Relaxed structures from a DFT study of HCOOH adsorbed on amorphous Si3N4 with 4.3 NH2 and 4.3 NH per nm²

They can include metastable forms and reference structures, such as a clean host or a free molecule. Learned potentials proposed many of the starting structures, and made any amorphous part.

A slab (CH30N46O2Si31), relaxed in r2SCAN+rVV10 with the first 39 atoms held:
110
Lattice="10.7284 0 0 0.5929 10.8538 0 0 0 26" pbc="T T F"
H 2.188 4.547 5
H 5.754 2.33 5.18
H 10.494 4.261 5.169
H 3.997 7.335 5.398
H 6.981 8.052 5.417
H 3.483 2.948 5.589
H 6.258 10.457 5.727
H 5.228 4.859 5.786
Si 1.007 4.577 5.898
H 1.956 8.568 6.009
H 10.335 1.802 6.179
N 3.734 6.919 6.282
Si 5.192 1.868 6.478
N 3.711 2.662 6.536
N 8.811 6.255 6.483
H 2.967 10.382 6.474
N 5.474 0.144 6.553
H 8.732 0.884 6.606
H 11.187 8.916 6.608
N 0.959 6.191 6.706
Si 7.428 7.49 6.714
N 8.138 0.096 6.828
Si 4.791 5.75 6.882
Si 2.231 7.385 6.867
N 10.335 8.554 7.019
N 1.193 3.546 7.276
Si 10.277 6.88 7.401
N 3.258 10.443 7.433
Si 10.619 2.415 7.501
N 6.178 6.616 7.522
Si 6.697 0.455 7.707
N 6.376 2.136 7.84
Si 2.889 3.427 7.774
Si 9.291 9.658 7.783
Si 8.696 4.95 7.914
N 7.897 8.588 7.904
N 9.094 3.269 7.985
N 3.942 4.813 8.137
N 2.371 7.853 8.543
Si 2.265 0.794 8.617
N 0.546 1.143 8.562
Si 3.488 9.261 8.629
Si 7.493 3.03 8.84
N 9.8 5.964 8.789
N 7.275 4.743 8.893
N 3.081 2.261 8.995
N 4.981 8.624 8.997
Si 6.639 8.919 9.041
Si 6.428 6.205 9.222
N 7.103 10.533 9.338
N 9.648 10.537 9.304
Si 3.928 5.093 9.82
N 3.429 10.557 9.809
Si 10.528 0.27 9.893
Si 1.965 7.074 10.1
N 7.022 7.6 10.117
N 5.011 6.282 10.249
N 2.304 5.346 10.283
N 7.78 2.461 10.46
Si 10.017 5.751 10.453
Si 8.429 10.345 10.499
Si 3.664 2.444 10.616
N 4.644 3.789 10.594
Si 4.715 7.945 10.619
N 0.972 9.678 10.593
N 10.509 4.11 10.822
N 0.384 7.046 10.764
N 3.036 7.989 11.146
N 4.738 1.263 11.236
N 10.481 1.355 11.269
Si 9.41 2.762 11.284
Si 1.439 4.239 11.332
N 8.974 8.87 11.331
Si 4.376 10.705 11.27
Si 10.64 8.581 11.407
H 5.1 4.019 11.47
N 8.707 6.028 11.515
Si 6.445 1.771 11.557
N 2.223 2.706 11.565
Si 7.925 7.532 11.565
N 5.247 9.276 11.603
Si 2.145 9.374 11.832
N 7.38 0.381 11.887
Si 1.268 1.409 12.222
H 8.589 5.34 12.254
N 2.932 10.842 12.313
H 5.807 9.112 12.435
H 7.894 10.689 12.731
N 6.19 2.803 12.882
N 8.988 3.205 12.903
N 1.513 4.993 12.941
H 1.253 5.975 12.903
N 0.854 8.825 12.863
N 7.128 7.755 13.072
H 6.768 3.58 13.157
H 5.293 2.828 13.344
H 8.37 2.564 13.386
H 4.162 6.429 13.448
H 9.831 3.268 13.465
H 6.667 6.959 13.52
H 0.907 4.527 13.611
H 2.873 4.738 13.55
H 0.935 8.2 13.651
N 0.802 1.91 13.814
H 7.709 8.218 13.758
C 4.619 5.521 13.89
O 3.815 4.497 13.981
H 0.092 1.321 14.236
O 5.782 5.495 14.242
H 1.59 1.946 14.451

A slab (CH30N46O2Si31), relaxed in r2SCAN+rVV10 with the first 39 atoms held:
110
Lattice="10.7284 0 0 0.5929 10.8538 0 0 0 26" pbc="T T F"
H 2.188 4.547 5
H 5.754 2.33 5.18
H 10.494 4.261 5.169
H 3.997 7.335 5.398
H 6.981 8.052 5.417
H 3.483 2.948 5.589
H 6.258 10.457 5.727
H 5.228 4.859 5.786
Si 1.007 4.577 5.898
H 1.956 8.568 6.009
H 10.335 1.802 6.179
N 3.734 6.919 6.282
Si 5.192 1.868 6.478
N 3.711 2.662 6.536
N 8.811 6.255 6.483
H 2.967 10.382 6.474
N 5.474 0.144 6.553
H 8.732 0.884 6.606
H 11.187 8.916 6.608
N 0.959 6.191 6.706
Si 7.428 7.49 6.714
N 8.138 0.096 6.828
Si 4.791 5.75 6.882
Si 2.231 7.385 6.867
N 10.335 8.554 7.019
N 1.193 3.546 7.276
Si 10.277 6.88 7.401
N 3.258 10.443 7.433
Si 10.619 2.415 7.501
N 6.178 6.616 7.522
Si 6.697 0.455 7.707
N 6.376 2.136 7.84
Si 2.889 3.427 7.774
Si 9.291 9.658 7.783
Si 8.696 4.95 7.914
N 7.897 8.588 7.904
N 9.094 3.269 7.985
N 3.942 4.813 8.137
N 2.371 7.853 8.543
Si 2.259 0.795 8.616
N 0.537 1.139 8.566
Si 3.485 9.262 8.629
Si 7.496 3.029 8.841
N 9.803 5.96 8.789
N 7.276 4.742 8.895
N 3.079 2.26 8.993
N 4.978 8.628 9.002
Si 6.638 8.916 9.04
Si 6.423 6.202 9.216
N 7.103 10.529 9.343
N 9.645 10.517 9.32
Si 3.924 5.099 9.821
N 3.419 10.558 9.808
Si 10.526 0.265 9.905
Si 1.96 7.076 10.1
N 7.039 7.587 10.097
N 5.009 6.29 10.244
N 2.295 5.35 10.261
N 7.787 2.459 10.462
Si 10.027 5.748 10.452
Si 8.422 10.329 10.512
Si 3.665 2.452 10.613
N 4.642 3.797 10.596
Si 4.694 7.947 10.619
N 0.957 9.675 10.615
N 10.517 4.113 10.836
N 11.108 7.05 10.768
N 3.027 7.995 11.144
N 4.74 1.265 11.229
N 10.493 1.355 11.28
Si 9.428 2.76 11.286
Si 1.456 4.252 11.345
Si 4.371 10.708 11.263
Si 10.63 8.573 11.433
N 8.951 8.853 11.382
Si 6.447 1.767 11.544
H 5.076 4.023 11.487
N 8.734 6.029 11.532
N 2.232 2.715 11.565
Si 7.901 7.503 11.554
N 5.257 9.281 11.587
Si 2.139 9.371 11.844
N 7.383 0.382 11.896
Si 1.285 1.42 12.236
H 8.546 5.303 12.215
N 2.935 10.838 12.314
H 5.743 9.125 12.464
H 7.856 10.668 12.723
N 6.175 2.843 12.841
N 9 3.171 12.921
N 1.568 5.026 12.93
N 0.856 8.815 12.882
H 1.029 5.885 12.979
N 6.981 7.606 13.021
H 6.905 3.422 13.225
H 6.23 6.938 13.16
H 3.034 5.382 13.347
H 8.538 2.403 13.398
H 9.86 3.329 13.441
H 5.399 2.675 13.465
H 0.965 8.169 13.65
H 1.282 4.405 13.683
O 3.995 5.601 13.732
N 0.867 1.953 13.826
H 7.535 7.652 13.867
H 0.257 1.332 14.343
H 1.697 2.128 14.387
C 4.334 4.656 14.576
O 3.699 3.653 14.831
H 5.307 4.872 15.053

A slab (CH30N46O2Si31), relaxed in r2SCAN+rVV10 with the first 39 atoms held:
110
Lattice="10.7284 0 0 0.5929 10.8538 0 0 0 26" pbc="T T F"
H 2.188 4.547 5
H 5.754 2.33 5.18
H 10.494 4.261 5.169
H 3.997 7.335 5.398
H 6.981 8.052 5.417
H 3.483 2.948 5.589
H 6.258 10.457 5.727
H 5.228 4.859 5.786
Si 1.007 4.577 5.898
H 1.956 8.568 6.009
H 10.335 1.802 6.179
N 3.734 6.919 6.282
Si 5.192 1.868 6.478
N 3.711 2.662 6.536
N 8.811 6.255 6.483
H 2.967 10.382 6.474
N 5.474 0.144 6.553
H 8.732 0.884 6.606
H 11.187 8.916 6.608
N 0.959 6.191 6.706
Si 7.428 7.49 6.714
N 8.138 0.096 6.828
Si 4.791 5.75 6.882
Si 2.231 7.385 6.867
N 10.335 8.554 7.019
N 1.193 3.546 7.276
Si 10.277 6.88 7.401
N 3.258 10.443 7.433
Si 10.619 2.415 7.501
N 6.178 6.616 7.522
Si 6.697 0.455 7.707
N 6.376 2.136 7.84
Si 2.889 3.427 7.774
Si 9.291 9.658 7.783
Si 8.696 4.95 7.914
N 7.897 8.588 7.904
N 9.094 3.269 7.985
N 3.942 4.813 8.137
N 2.371 7.853 8.543
Si 2.266 0.795 8.617
N 0.544 1.141 8.562
Si 3.488 9.261 8.631
Si 7.494 3.031 8.838
N 9.801 5.965 8.782
N 7.276 4.744 8.894
N 3.078 2.268 9.004
N 4.983 8.63 9
Si 6.64 8.919 9.042
Si 6.424 6.204 9.215
N 7.106 10.532 9.342
N 9.648 10.526 9.311
Si 3.925 5.093 9.823
N 3.429 10.56 9.808
Si 10.528 0.268 9.896
Si 1.97 7.075 10.108
N 7.031 7.593 10.109
N 5.008 6.287 10.227
N 2.305 5.346 10.3
Si 10.033 5.75 10.438
N 7.783 2.464 10.459
Si 8.428 10.338 10.508
Si 3.663 2.452 10.626
N 4.647 3.798 10.617
Si 4.713 7.942 10.619
N 0.968 9.684 10.611
N 10.517 4.106 10.789
N 0.387 7.048 10.762
N 3.041 8 11.139
N 4.74 1.266 11.238
N 10.485 1.364 11.266
Si 9.42 2.771 11.268
Si 4.38 10.703 11.265
Si 1.437 4.241 11.351
Si 10.645 8.575 11.427
N 8.97 8.863 11.361
H 4.989 4.104 11.523
N 8.744 6.031 11.52
Si 6.446 1.776 11.552
N 2.232 2.711 11.595
Si 7.927 7.515 11.552
N 5.258 9.276 11.598
Si 2.146 9.367 11.843
N 7.381 0.387 11.89
Si 1.27 1.397 12.226
H 8.557 5.299 12.2
N 2.942 10.839 12.315
H 5.804 9.122 12.441
H 7.892 10.695 12.734
N 6.212 2.786 12.916
N 8.995 3.237 12.883
N 0.868 8.803 12.877
N 1.355 4.914 12.996
N 7.06 7.644 13.042
H 6.747 3.627 13.066
H 0.549 5.528 13.096
H 5.279 2.878 13.284
H 6.45 6.855 13.257
H 8.389 2.601 13.389
H 9.827 3.373 13.447
O 4.816 5.7 13.438
H 1.218 4.138 13.644
H 1.022 8.111 13.596
H 2.392 5.809 13.658
N 0.78 1.826 13.836
H 7.662 7.825 13.836
H 10.682 1.326 14.142
C 4.179 6.526 14.072
O 2.891 6.554 14.235
H 1.511 1.645 14.514
H 4.673 7.367 14.588

A slab (CH30N46O2Si31), relaxed in r2SCAN+rVV10 with the first 39 atoms held:
110
Lattice="10.7284 0 0 0.5929 10.8538 0 0 0 26" pbc="T T F"
H 2.188 4.547 5
H 5.754 2.33 5.18
H 10.494 4.261 5.169
H 3.997 7.335 5.398
H 6.981 8.052 5.417
H 3.483 2.948 5.589
H 6.258 10.457 5.727
H 5.228 4.859 5.786
Si 1.007 4.577 5.898
H 1.956 8.568 6.009
H 10.335 1.802 6.179
N 3.734 6.919 6.282
Si 5.192 1.868 6.478
N 3.711 2.662 6.536
N 8.811 6.255 6.483
H 2.967 10.382 6.474
N 5.474 0.144 6.553
H 8.732 0.884 6.606
H 11.187 8.916 6.608
N 0.959 6.191 6.706
Si 7.428 7.49 6.714
N 8.138 0.096 6.828
Si 4.791 5.75 6.882
Si 2.231 7.385 6.867
N 10.335 8.554 7.019
N 1.193 3.546 7.276
Si 10.277 6.88 7.401
N 3.258 10.443 7.433
Si 10.619 2.415 7.501
N 6.178 6.616 7.522
Si 6.697 0.455 7.707
N 6.376 2.136 7.84
Si 2.889 3.427 7.774
Si 9.291 9.658 7.783
Si 8.696 4.95 7.914
N 7.897 8.588 7.904
N 9.094 3.269 7.985
N 3.942 4.813 8.137
N 2.371 7.853 8.543
Si 2.26 0.794 8.616
N 0.538 1.138 8.562
Si 3.485 9.262 8.631
Si 7.496 3.03 8.839
N 9.806 5.957 8.787
N 7.274 4.741 8.891
N 3.076 2.262 8.997
N 4.978 8.627 9.003
Si 6.638 8.916 9.04
Si 6.424 6.201 9.215
N 7.1 10.53 9.344
N 9.642 10.518 9.317
Si 3.921 5.102 9.82
N 3.426 10.561 9.807
Si 10.523 0.263 9.899
Si 1.958 7.08 10.104
N 7.041 7.587 10.094
N 5.011 6.287 10.244
N 2.295 5.352 10.269
N 7.786 2.463 10.46
Si 10.036 5.75 10.45
Si 8.421 10.333 10.513
Si 3.66 2.446 10.617
N 4.632 3.798 10.601
Si 4.695 7.945 10.62
N 0.962 9.678 10.61
N 10.527 4.116 10.839
N 11.107 7.056 10.768
N 3.029 7.998 11.145
N 4.741 1.267 11.237
N 10.482 1.359 11.268
Si 9.426 2.768 11.28
Si 4.375 10.705 11.264
Si 1.463 4.249 11.357
Si 10.632 8.58 11.44
N 8.95 8.859 11.383
Si 6.447 1.774 11.547
H 5.075 4.045 11.478
N 8.73 6.022 11.516
Si 7.91 7.502 11.546
N 2.229 2.7 11.578
N 5.261 9.277 11.591
N 7.385 0.39 11.897
Si 2.134 9.37 11.852
Si 1.269 1.399 12.225
H 8.574 5.31 12.222
N 2.941 10.838 12.314
H 5.752 9.116 12.464
H 7.871 10.684 12.73
N 6.193 2.831 12.864
N 8.994 3.205 12.905
N 0.849 8.826 12.881
N 1.619 4.976 12.953
N 6.993 7.584 13.02
H 1.137 5.862 13.074
H 6.85 3.534 13.158
H 6.322 6.834 13.157
H 5.311 2.855 13.347
H 3.094 5.478 13.344
H 8.486 2.487 13.41
H 9.835 3.395 13.441
H 1.331 4.346 13.697
O 4.009 5.873 13.665
H 0.997 8.201 13.663
N 0.789 1.85 13.829
H 7.565 7.654 13.852
H 10.727 1.315 14.169
C 3.757 6.904 14.446
H 1.542 1.726 14.497
O 2.662 7.302 14.774
H 4.688 7.388 14.788
